Relaxed crystal structures

HfMo2O8 (P-31c), relaxed in r2SCAN+U:
{"group": "P-31c", "cell": {"a": 10.102, "c": 12.061}, "sites": [["Hf", "2b", 0, 0, 0], ["Hf", "4f", "1/3", "2/3", 0.0208], ["Mo", "12i", 0.0127, 0.3407, 0.6467], ["O", "12i", 0.0009, 0.1676, 0.0987], ["O", "12i", 0.0379, 0.3562, 0.7866], ["O", "12i", 0.1644, 0.4973, 0.1168], ["O", "12i", 0.1646, 0.501, 0.5772]]}
